Relaxed crystal structures

Ag2Bi2O3 (P4/nmm), relaxed in r2SCAN+rVV10:
{"group": "P4/nmm", "origin": 2, "cell": {"a": 3.912, "c": 16.168}, "sites": [["Ag", "4f", 0.75, 0.25, 0.4164], ["Bi", "2c", 0.25, 0.25, 0.0779], ["Bi", "2c", 0.25, 0.25, 0.7537], ["O", "2a", 0.75, 0.25, 0], ["O", "4f", 0.75, 0.25, 0.188]]}

Ag2Bi2O3 (P2), relaxed in r2SCAN+rVV10:
{"group": "P2", "cell": {"a": 4.97, "b": 5.622, "c": 44.096, "beta": 89.73}, "sites": [["Bi", "2e", 0.2135, 0.1875, 0.0354], ["Bi", "2e", 0.7836, 0.6875, 0.0354], ["Bi", "2e", 0.2807, 0.823, 0.1076], ["Bi", "2e", 0.7106, 0.3229, 0.1076], ["Bi", "2e", 0.7073, 0.8223, 0.1783], ["Bi", "2e", 0.2767, 0.3235, 0.1784], ["Bi", "2e", 0.7715, 0.1866, 0.2501], ["Bi", "2e", 0.2046, 0.6877, 0.2508], ["Bi", "2e", 0.2195, 0.178, 0.3188], ["Bi", "2e", 0.7987, 0.674, 0.3243], ["O", "1a", 0, -0.0066, 0], ["O", "1a", 0, 0.4934, 0], ["O", "2e", 0.128, 0.8374, 0.0548], ["O", "2e", 0.8676, 0.3373, 0.0549], ["O", "2e", 0.3662, 0.1731, 0.0881], ["O", "2e", 0.6266, 0.6731, 0.0881], ["O", "2e", 0.4943, 1.017, 0.143], ["O", "2e", 0.4941, 0.5169, 0.143], ["O", "2e", 0.6208, 0.1726, 0.1978], ["O", "2e", 0.3617, 0.673, 0.1978], ["O", "2e", 0.8587, 0.8365, 0.2311], ["O", "2e", 0.1176, 0.3389, 0.231], ["O", "2e", -0.0042, -0.004, 0.2851], ["O", "2e", -0.009, 0.4921, 0.2866], ["O", "2e", 0.1612, 0.8306, 0.3389], ["O", "2e", -0.1081, 0.3251, 0.3428], ["Ag", "2e", 0.1578, 0.8967, 0.3923], ["Ag", "2e", 0.1602, 0.3982, 0.3927], ["Ag", "2e", 0.6559, 0.1507, 0.391], ["Ag", "2e", 0.6552, 0.652, 0.3939], ["Ag", "2e", 0.829, 0.901, 0.446], ["Ag", "2e", 0.8274, 0.3983, 0.4465], ["Ag", "2e", 0.3288, 0.1479, 0.4456], ["Ag", "2e", 0.3247, 0.6479, 0.4467], ["Ag", "1d", 0.5, 0.8994, 0.5], ["Ag", "1d", 0.5, 0.3973, 0.5], ["Ag", "1b", 0, 0.1486, 0.5], ["Ag", "1b", 0, 0.6495, 0.5]]}

Ag2Bi2O3 (C2), relaxed in r2SCAN+rVV10:
{"group": "C2", "cell": {"a": 6.208, "b": 6.251, "c": 69.295, "beta": 86.42}, "sites": [["O", "2a", 0, 0.288, 0], ["Bi", "4c", 0.7882, 0.4794, 0.0173], ["O", "4c", 0.1005, 0.665, 0.0212], ["O", "4c", 0.903, 0.348, 0.0439], ["Bi", "4c", 0.2153, 0.5336, 0.0478], ["O", "4c", 0.0035, 0.725, 0.0651], ["Bi", "4c", 0.7917, 0.5337, 0.0824], ["O", "4c", 0.104, 0.348, 0.0863], ["O", "4c", 0.9066, 0.665, 0.1089], ["Bi", "4c", 0.2189, 0.4793, 0.1128], ["O", "4c", 0.0071, 0.288, 0.1301], ["Bi", "4c", 0.7953, 0.4793, 0.1474], ["O", "4c", 0.1076, 0.665, 0.1513], ["O", "4c", 0.9101, 0.3481, 0.174], ["Bi", "4c", 0.2224, 0.5337, 0.1779], ["O", "4c", 0.0106, 0.7252, 0.1952], ["Bi", "4c", 0.7981, 0.5339, 0.2124], ["O", "4c", 0.1105, 0.3475, 0.2164], ["O", "4c", 0.9127, 0.663, 0.2391], ["Bi", "4c", 0.2249, 0.4811, 0.2431], ["O", "4c", 0.0161, 0.286, 0.2604], ["Bi", "4c", 0.7921, 0.4777, 0.2764], ["O", "4c", 0.1166, 0.6647, 0.2806], ["O", "4c", 0.9026, 0.379, 0.3041], ["Bi", "4c", 0.2392, 0.489, 0.3067], ["O", "4c", 0.0811, 0.6883, 0.3272], ["Bi", "4c", 0.8083, 0.4516, 0.3367], ["O", "4c", 0.1184, 0.2326, 0.3317], ["Ag", "4c", 0.0947, 0.2468, 0.3709], ["Ag", "4c", 0.584, 0.2347, 0.3723], ["Ag", "4c", 0.3242, 0.4923, 0.3969], ["Ag", "4c", 0.8189, 0.4878, 0.3971], ["Ag", "4c", 0.0541, 0.2407, 0.4229], ["Ag", "4c", 0.5524, 0.2389, 0.4229], ["Ag", "4c", 0.2857, 0.4901, 0.4485], ["Ag", "4c", 0.7851, 0.4894, 0.4486], ["Ag", "4c", 0.0177, 0.2398, 0.4744], ["Ag", "4c", 0.5175, 0.2398, 0.4744], ["Ag", "4c", 0.2499, 0.4898, 0.5]]}

Ag2Bi2O3 (P-1), relaxed in r2SCAN+rVV10:
{"group": "P-1", "cell": {"a": 4.931, "b": 5.685, "c": 43.866, "alpha": 86.55, "beta": 88.95, "gamma": 89.29}, "sites": [["O", "2i", 0.117, 0.8271, 0.0168], ["O", "2i", 0.3759, 0.327, 0.0166], ["Bi", "2i", 0.0287, 0.1659, 0.0362], ["Bi", "2i", 0.4596, 0.6624, 0.0365], ["O", "2i", 0.2398, 0.9557, 0.0718], ["O", "2i", 0.2398, 0.4558, 0.0722], ["Bi", "2i", 0.448, 0.1297, 0.1075], ["Bi", "2i", 0.017, 0.6323, 0.1079], ["O", "2i", 0.3578, 0.7758, 0.1275], ["O", "2i", 0.0989, 0.2757, 0.1272], ["O", "2i", 0.5943, 0.092, 0.1607], ["O", "2i", 0.8536, 0.5897, 0.1609], ["Bi", "2i", 0.506, 0.7379, 0.1805], ["Bi", "2i", 0.9369, 0.233, 0.1804], ["O", "2i", 0.7198, 0.9111, 0.2158], ["O", "2i", 0.7195, 0.4102, 0.2165], ["Bi", "2i", 0.9265, 0.6974, 0.2517], ["Bi", "2i", 0.487, 0.1987, 0.2512], ["O", "2i", 0.8198, 0.0285, 0.2721], ["O", "2i", 0.5708, 0.5445, 0.2706], ["O", "2i", 0.0604, 0.6705, 0.3048], ["O", "2i", 0.2977, 0.2082, 0.3012], ["Bi", "2i", -0.0063, 0.0088, 0.3241], ["Bi", "2i", 0.4398, 0.5295, 0.3217], ["O", "2i", 0.3312, 0.8532, 0.3494], ["Ag", "2i", 0.1058, 0.1685, 0.3921], ["Ag", "2i", 0.1002, 0.6546, 0.3912], ["Ag", "2i", 0.6057, 0.4084, 0.392], ["Ag", "2i", 0.6085, 0.9151, 0.3913], ["Ag", "2i", 0.4283, 0.142, 0.4463], ["Ag", "2i", 0.429, 0.645, 0.4459], ["Ag", "2i", 0.9296, 0.3958, 0.446], ["Ag", "2i", 0.9272, 0.893, 0.4452], ["Ag", "2i", 0.7524, 0.1257, 0.4998], ["Ag", "2i", 0.7491, 0.6253, 0.5001]]}

Ag2Bi2O3 (P-1), relaxed in r2SCAN+rVV10:
{"group": "P-1", "cell": {"a": 5.765, "b": 7.464, "c": 30.254, "alpha": 88.33, "beta": 95.42, "gamma": 112.32}, "sites": [["Bi", "2i", 0.5479, 0.3669, 0.0502], ["Bi", "2i", 0.0502, 0.7776, 0.0117], ["O", "2i", 0.8056, 0.2095, 0.0541], ["O", "2i", 0.2462, 0.1278, 0.0128], ["O", "2i", 0.2694, 0.5096, 0.0077], ["Bi", "2i", 0.5666, 0.87, 0.0856], ["Bi", "2i", 0.1091, 0.2843, 0.1241], ["O", "2i", 0.8238, 0.7131, 0.0818], ["O", "2i", 0.3046, 0.6342, 0.1238], ["O", "2i", 0.3334, 0.015, 0.1274], ["Bi", "2i", 0.5733, 0.1452, 0.1852], ["Bi", "2i", 1.0308, 0.7308, 0.1473], ["O", "2i", 0.3165, 0.2957, 0.1898], ["O", "2i", 0.8348, 0.3806, 0.1476], ["O", "2i", 0.8101, 0.9975, 0.1431], ["Bi", "2i", 0.5885, 0.6386, 0.2214], ["Bi", "2i", 1.0624, 0.2143, 0.2621], ["O", "2i", 0.3365, 0.8091, 0.2199], ["O", "2i", 0.8935, 0.8743, 0.2593], ["O", "2i", 0.8526, 0.4972, 0.2616], ["Bi", "2i", 0.6649, 0.381, 0.3219], ["Bi", "2i", 0.1885, 0.771, 0.2831], ["O", "2i", 0.9078, 0.2197, 0.3232], ["O", "2i", 0.3594, 0.1309, 0.2929], ["O", "2i", 0.3886, 0.5149, 0.2773], ["Ag", "2i", 0.3116, 0.0027, 0.3768], ["Ag", "2i", 0.8107, -0.006, 0.3751], ["Ag", "2i", 0.408, 0.6679, 0.4017], ["Ag", "2i", 0.9125, 0.6698, 0.4026], ["Ag", "2i", 0.5081, 0.3372, 0.4298], ["Ag", "2i", 0.0109, 0.3378, 0.429], ["Ag", "2i", 0.6071, 0.0053, 0.458], ["Ag", "2i", 0.1063, 0.0043, 0.4585], ["Ag", "2i", 0.7006, 0.6672, 0.4858], ["Ag", "2i", 0.2009, 0.6658, 0.4864]]}

Ag2Bi2O3 (I4/mmm), relaxed in r2SCAN+rVV10:
{"group": "I4/mmm", "cell": {"a": 4.274, "c": 13.866}, "sites": [["Ag", "4c", 0, 0.5, 0], ["Bi", "4e", 0, 0, 0.1758], ["O", "4d", 0, 0.5, 0.25], ["O", "2b", 0, 0, 0.5]]}

Ag2Pb2O3 (I4/mmm), relaxed in r2SCAN+rVV10:
{"group": "I4/mmm", "cell": {"a": 4.128, "c": 15.824}, "sites": [["Ag", "4c", 0, 0.5, 0], ["Pb", "4e", 0, 0, 0.1789], ["O", "4d", 0, 0.5, 0.25], ["O", "2b", 0, 0, 0.5]]}

Ag2Bi2O3 (Pm), relaxed in r2SCAN+rVV10:
{"group": "Pm", "cell": {"a": 5.631, "b": 4.245, "c": 51.662, "beta": 88.48}, "sites": [["Bi", "1a", 0.193, 0, 0.0229], ["O", "1b", 0.059, 0.5, 0.0229], ["O", "1a", 0.866, 0, 0.0434], ["Bi", "1b", 0.7151, 0.5, 0.046], ["O", "1a", 0.38, 0, 0.0582], ["O", "1b", 0.8496, 0.5, 0.0828], ["Bi", "1a", 0.1905, 0, 0.0933], ["O", "1b", 0.3301, 0.5, 0.0983], ["O", "1a", 0.5054, 0, 0.1195], ["Bi", "1b", 0.6437, 0.5, 0.1187], ["Bi", "1a", 0.2361, 0, 0.1641], ["O", "1b", 0.3741, 0.5, 0.1636], ["O", "1a", 0.5423, 0, 0.1858], ["Bi", "1b", 0.6904, 0.5, 0.19], ["O", "1a", 0.0253, 0, 0.1998], ["O", "1b", 0.5199, 0.5, 0.2259], ["Bi", "1a", 0.1801, 0, 0.2356], ["O", "1b", 0.0301, 0.5, 0.2399], ["O", "1a", 0.8513, 0, 0.2622], ["Bi", "1b", 0.7136, 0.5, 0.2616], ["Bi", "1a", 0.1026, 0, 0.3065], ["O", "1b", 0.9647, 0.5, 0.3059], ["O", "1a", 0.7869, 0, 0.3283], ["Bi", "1b", 0.6361, 0.5, 0.3326], ["O", "1a", 0.2968, 0, 0.3422], ["O", "1b", 0.7903, 0.5, 0.3684], ["Bi", "1a", 0.125, 0, 0.378], ["O", "1b", 0.2736, 0.5, 0.3822], ["O", "1a", 0.4405, 0, 0.4046], ["Bi", "1b", 0.5786, 0.5, 0.4041], ["Bi", "1a", 0.1676, 0, 0.4489], ["O", "1b", 0.3056, 0.5, 0.4484], ["O", "1a", 0.4733, 0, 0.4707], ["Bi", "1b", 0.6214, 0.5, 0.475], ["O", "1a", 0.9564, 0, 0.4847], ["O", "1b", 0.4489, 0.5, 0.5108], ["Bi", "1a", 0.1092, 0, 0.5205], ["O", "1b", 0.9589, 0.5, 0.5248], ["O", "1a", 0.78, 0, 0.5469], ["Bi", "1b", 0.6423, 0.5, 0.5465], ["Bi", "1a", 0.0282, 0, 0.5918], ["O", "1b", 0.8902, 0.5, 0.591], ["O", "1a", 0.7049, 0, 0.6123], ["Bi", "1b", 0.5628, 0.5, 0.6173], ["O", "1a", 0.2169, 0, 0.6277], ["O", "1b", 0.7356, 0.5, 0.6524], ["Bi", "1a", 0.0648, 0, 0.6645], ["O", "1b", 0.2144, 0.5, 0.6672], ["O", "1a", 0.3979, 0, 0.6875], ["Bi", "1b", 0.5314, 0.5, 0.6877], ["Ag", "1a", 0.2926, 0, 0.7325], ["Ag", "1a", 0.7975, 0, 0.7339], ["Ag", "1b", 0.0398, 0.5, 0.7581], ["Ag", "1b", 0.5386, 0.5, 0.7587], ["Ag", "1a", 0.2801, 0, 0.7861], ["Ag", "1a", 0.7793, 0, 0.7873], ["Ag", "1b", 1.0224, 0.5, 0.8141], ["Ag", "1b", 0.5223, 0.5, 0.8142], ["Ag", "1a", 0.2645, 0, 0.841], ["Ag", "1a", 0.7655, 0, 0.8417], ["Ag", "1b", 1.008, 0.5, 0.8694], ["Ag", "1b", 0.5074, 0.5, 0.8688], ["Ag", "1a", 0.2507, 0, 0.8961], ["Ag", "1a", 0.7507, 0, 0.8965], ["Ag", "1b", 0.9942, 0.5, 0.9243], ["Ag", "1b", 0.4938, 0.5, 0.9232], ["Ag", "1a", 0.2385, 0, 0.9517], ["Ag", "1a", 0.7394, 0, 0.9524], ["Ag", "1b", 0.9795, 0.5, 0.978], ["Ag", "1b", 0.4847, 0.5, 0.9766]]}

Ag2Bi2O3 (P1), relaxed in r2SCAN+rVV10:
{"group": "P1", "cell": {"a": 4.953, "b": 5.653, "c": 43.91, "alpha": 91.77, "beta": 90.2, "gamma": 90.02}, "sites": [["Bi", "1a", 0.467, 0.183, 0.0357], ["Bi", "1a", -0.0164, 0.6831, 0.0366], ["O", "1a", 0.3508, 0.842, 0.0523], ["O", "1a", 0.1006, 0.3408, 0.0518], ["O", "1a", 0.6009, 0.1807, 0.0867], ["O", "1a", 0.8542, 0.681, 0.0866], ["Bi", "1a", 0.5157, 0.8359, 0.1082], ["Bi", "1a", 0.9395, 0.334, 0.1084], ["O", "1a", 0.7445, 0.044, 0.1408], ["O", "1a", 0.7157, 0.5442, 0.1409], ["Bi", "1a", 0.954, 0.8733, 0.1798], ["Bi", "1a", 0.5074, 0.3734, 0.1798], ["O", "1a", 0.8618, 0.2257, 0.1968], ["O", "1a", 0.6003, 0.7259, 0.1967], ["O", "1a", 0.1038, 0.9009, 0.2304], ["O", "1a", 0.3608, 0.4009, 0.2304], ["Bi", "1a", 0.0243, 0.2566, 0.2523], ["Bi", "1a", 0.4416, 0.7568, 0.2523], ["O", "1a", 0.2487, 1.0626, 0.285], ["O", "1a", 0.2194, 0.5626, 0.285], ["Bi", "1a", 0.4586, 0.2518, 0.3239], ["Bi", "1a", 0.0119, 0.7517, 0.3239], ["O", "1a", 0.3664, 0.9076, 0.3409], ["O", "1a", 0.1052, 0.4076, 0.3409], ["O", "1a", 0.6084, 0.2484, 0.3746], ["O", "1a", 0.8653, 0.7484, 0.3746], ["Bi", "1a", 0.5289, 0.9032, 0.3965], ["Bi", "1a", 0.9461, 0.4033, 0.3965], ["O", "1a", 0.753, 0.113, 0.4292], ["O", "1a", 0.724, 0.613, 0.4292], ["Bi", "1a", 0.9632, 0.9426, 0.4681], ["Bi", "1a", 0.5165, 0.4425, 0.4681], ["O", "1a", 0.8712, 0.2949, 0.4851], ["O", "1a", 0.6098, 0.7949, 0.4851], ["O", "1a", 0.1131, 0.9702, 0.5187], ["O", "1a", 0.3704, 0.4701, 0.5188], ["Bi", "1a", 0.0337, 0.3258, 0.5407], ["Bi", "1a", 0.4509, 0.826, 0.5407], ["O", "1a", 0.2572, 1.1315, 0.5734], ["O", "1a", 0.2289, 0.632, 0.5733], ["Bi", "1a", 0.4687, 0.323, 0.6122], ["Bi", "1a", 0.0214, 0.8228, 0.6122], ["O", "1a", 0.3751, 0.9789, 0.6294], ["O", "1a", 0.1159, 0.4789, 0.6293], ["O", "1a", 0.6197, 0.3206, 0.6624], ["O", "1a", 0.8725, 0.8206, 0.6626], ["Bi", "1a", 0.5401, 0.9769, 0.6846], ["Bi", "1a", 0.9548, 0.4767, 0.6848], ["O", "1a", 0.7906, 0.1796, 0.7162], ["O", "1a", 0.7046, 0.6717, 0.7177], ["Ag", "1a", 0.5269, 0.3904, 0.753], ["Ag", "1a", 0.5299, 0.8916, 0.759], ["Ag", "1a", 0.0412, 0.1382, 0.757], ["Ag", "1a", 0.0322, 0.6439, 0.7571], ["Ag", "1a", 0.214, 0.4081, 0.809], ["Ag", "1a", 0.205, 0.9084, 0.8107], ["Ag", "1a", 0.7071, 0.1604, 0.8105], ["Ag", "1a", 0.7093, 0.6556, 0.8111], ["Ag", "1a", 0.8842, 0.4208, 0.8643], ["Ag", "1a", 0.8818, 0.9218, 0.8648], ["Ag", "1a", 0.3814, 0.1725, 0.8645], ["Ag", "1a", 0.3807, 0.6712, 0.8647], ["Ag", "1a", 0.5569, 0.4348, 0.9183], ["Ag", "1a", 0.5562, 0.9354, 0.9184], ["Ag", "1a", 0.0589, 0.1846, 0.9187], ["Ag", "1a", 0.0569, 0.6844, 0.9189], ["Ag", "1a", 0.2295, 0.4491, 0.9742], ["Ag", "1a", 0.2322, 0.9486, 0.9743], ["Ag", "1a", 0.7346, 0.1977, 0.972], ["Ag", "1a", 0.7254, 0.6983, 0.9722]]}

Ag2Bi2O3 (P1), relaxed in r2SCAN+rVV10:
{"group": "P1", "cell": {"a": 4.432, "b": 4.459, "c": 69.484, "alpha": 89.08, "beta": 89.29, "gamma": 97.91}, "sites": [["Bi", "1a", 0.314, 0.26, 0.0172], ["O", "1a", 0.4159, 0.765, 0.0223], ["O", "1a", 0.5712, 0.2858, 0.0434], ["Bi", "1a", 0.6867, 0.786, 0.0484], ["O", "1a", 0.2842, 0.7371, 0.0648], ["Bi", "1a", 0.2267, 0.3393, 0.0816], ["O", "1a", 0.7343, 0.4671, 0.0858], ["O", "1a", 0.2498, 0.5781, 0.1082], ["Bi", "1a", 0.7505, 0.6953, 0.1133], ["O", "1a", 0.6962, 0.2852, 0.1288], ["Bi", "1a", 0.3033, 0.2313, 0.1462], ["O", "1a", 0.4298, 0.7355, 0.1503], ["O", "1a", 0.5526, 0.2522, 0.1725], ["Bi", "1a", 0.6648, 0.7507, 0.1776], ["O", "1a", 0.2541, 0.6946, 0.1933], ["Bi", "1a", 0.2006, 0.3028, 0.2106], ["O", "1a", 0.707, 0.4307, 0.2149], ["O", "1a", 0.2231, 0.546, 0.237], ["Bi", "1a", 0.7238, 0.6604, 0.2422], ["O", "1a", 0.6686, 0.2508, 0.2578], ["Bi", "1a", 0.2759, 0.1963, 0.2752], ["O", "1a", 0.4015, 0.7009, 0.2794], ["O", "1a", 0.5246, 0.2175, 0.3015], ["Bi", "1a", 0.6366, 0.7159, 0.3067], ["O", "1a", 0.2257, 0.6598, 0.3223], ["Bi", "1a", 0.1721, 0.2682, 0.3397], ["O", "1a", 0.6785, 0.3962, 0.3439], ["O", "1a", 0.1946, 0.5115, 0.366], ["Bi", "1a", 0.6953, 0.6259, 0.3713], ["O", "1a", 0.6401, 0.2162, 0.3869], ["Bi", "1a", 0.2475, 0.1617, 0.4043], ["O", "1a", 0.3732, 0.6663, 0.4084], ["O", "1a", 0.4962, 0.183, 0.4306], ["Bi", "1a", 0.6083, 0.6814, 0.4357], ["O", "1a", 0.1974, 0.6254, 0.4514], ["Bi", "1a", 0.1438, 0.2339, 0.4687], ["O", "1a", 0.6503, 0.362, 0.473], ["O", "1a", 0.1663, 0.4774, 0.4951], ["Bi", "1a", 0.667, 0.592, 0.5003], ["O", "1a", 0.6119, 0.1824, 0.5159], ["Bi", "1a", 0.2194, 0.1281, 0.5333], ["O", "1a", 0.3453, 0.6327, 0.5375], ["O", "1a", 0.4685, 0.1493, 0.5596], ["Bi", "1a", 0.5802, 0.6479, 0.5647], ["O", "1a", 0.1691, 0.5912, 0.5804], ["Bi", "1a", 0.1162, 0.2011, 0.5978], ["O", "1a", 0.6225, 0.3295, 0.6021], ["O", "1a", 0.1382, 0.4478, 0.6241], ["Bi", "1a", 0.6404, 0.556, 0.6295], ["O", "1a", 0.5802, 0.1455, 0.645], ["Bi", "1a", 0.1999, 0.0905, 0.6634], ["O", "1a", 0.3145, 0.5973, 0.668], ["O", "1a", 0.4796, 0.1179, 0.6882], ["Bi", "1a", 0.5713, 0.6149, 0.6941], ["O", "1a", 0.197, 0.5888, 0.7129], ["Ag", "1a", 0.3815, 0.9025, 0.7351], ["Ag", "1a", -0.0989, 0.347, 0.7348], ["Ag", "1a", 0.8739, 0.864, 0.7604], ["Ag", "1a", 0.3989, 0.3666, 0.7603], ["Ag", "1a", 0.3717, 0.8564, 0.7853], ["Ag", "1a", 0.8872, 0.3586, 0.7852], ["Ag", "1a", 0.8683, 0.8512, 0.8103], ["Ag", "1a", 0.377, 0.3475, 0.8103], ["Ag", "1a", 0.3642, 0.8408, 0.8355], ["Ag", "1a", 0.8675, 0.3419, 0.8353], ["Ag", "1a", 0.8586, 0.833, 0.8605], ["Ag", "1a", 0.3589, 0.3335, 0.8605], ["Ag", "1a", 0.3528, 0.8251, 0.8857], ["Ag", "1a", 0.8508, 0.3249, 0.8855], ["Ag", "1a", 0.8478, 0.8172, 0.9107], ["Ag", "1a", 0.3421, 0.3169, 0.9107], ["Ag", "1a", 0.3449, 0.8075, 0.9359], ["Ag", "1a", 0.8314, 0.311, 0.9356], ["Ag", "1a", 0.8434, 0.805, 0.9609], ["Ag", "1a", 0.317, 0.2991, 0.9608], ["Ag", "1a", 0.3404, 0.784, 0.9853], ["Ag", "1a", 0.7962, 0.3082, 0.9868]]}

Ag2Bi2O3 (P21/c), relaxed in r2SCAN+rVV10:
{"group": "P2_1/c", "cell": {"a": 35.927, "b": 4.955, "c": 5.515, "beta": 90.85}, "sites": [["Ag", "4e", 0.0171, 0.1679, 0.3187], ["Ag", "4e", 0.0518, 0.6658, 0.4577], ["Ag", "4e", 0.0862, 0.1632, 0.601], ["Ag", "4e", 0.1185, 0.6646, 0.7358], ["Bi", "4e", 0.1927, 0.0387, 0.7954], ["Bi", "4e", 0.28, 0.031, 0.2948], ["Bi", "4e", 0.3687, 0.5327, 0.1708], ["Bi", "4e", 0.4555, 0.533, 0.6793], ["O", "4e", 0.1694, 0.1086, 0.1491], ["O", "4e", 0.2364, 0.2498, 0.4884], ["O", "4e", 0.3034, 0.1146, 0.6554], ["O", "4e", 0.3451, 0.6148, 0.81], ["O", "4e", 0.4121, 0.7501, 0.477], ["O", "4e", 0.4792, 0.6146, 0.3231]]}
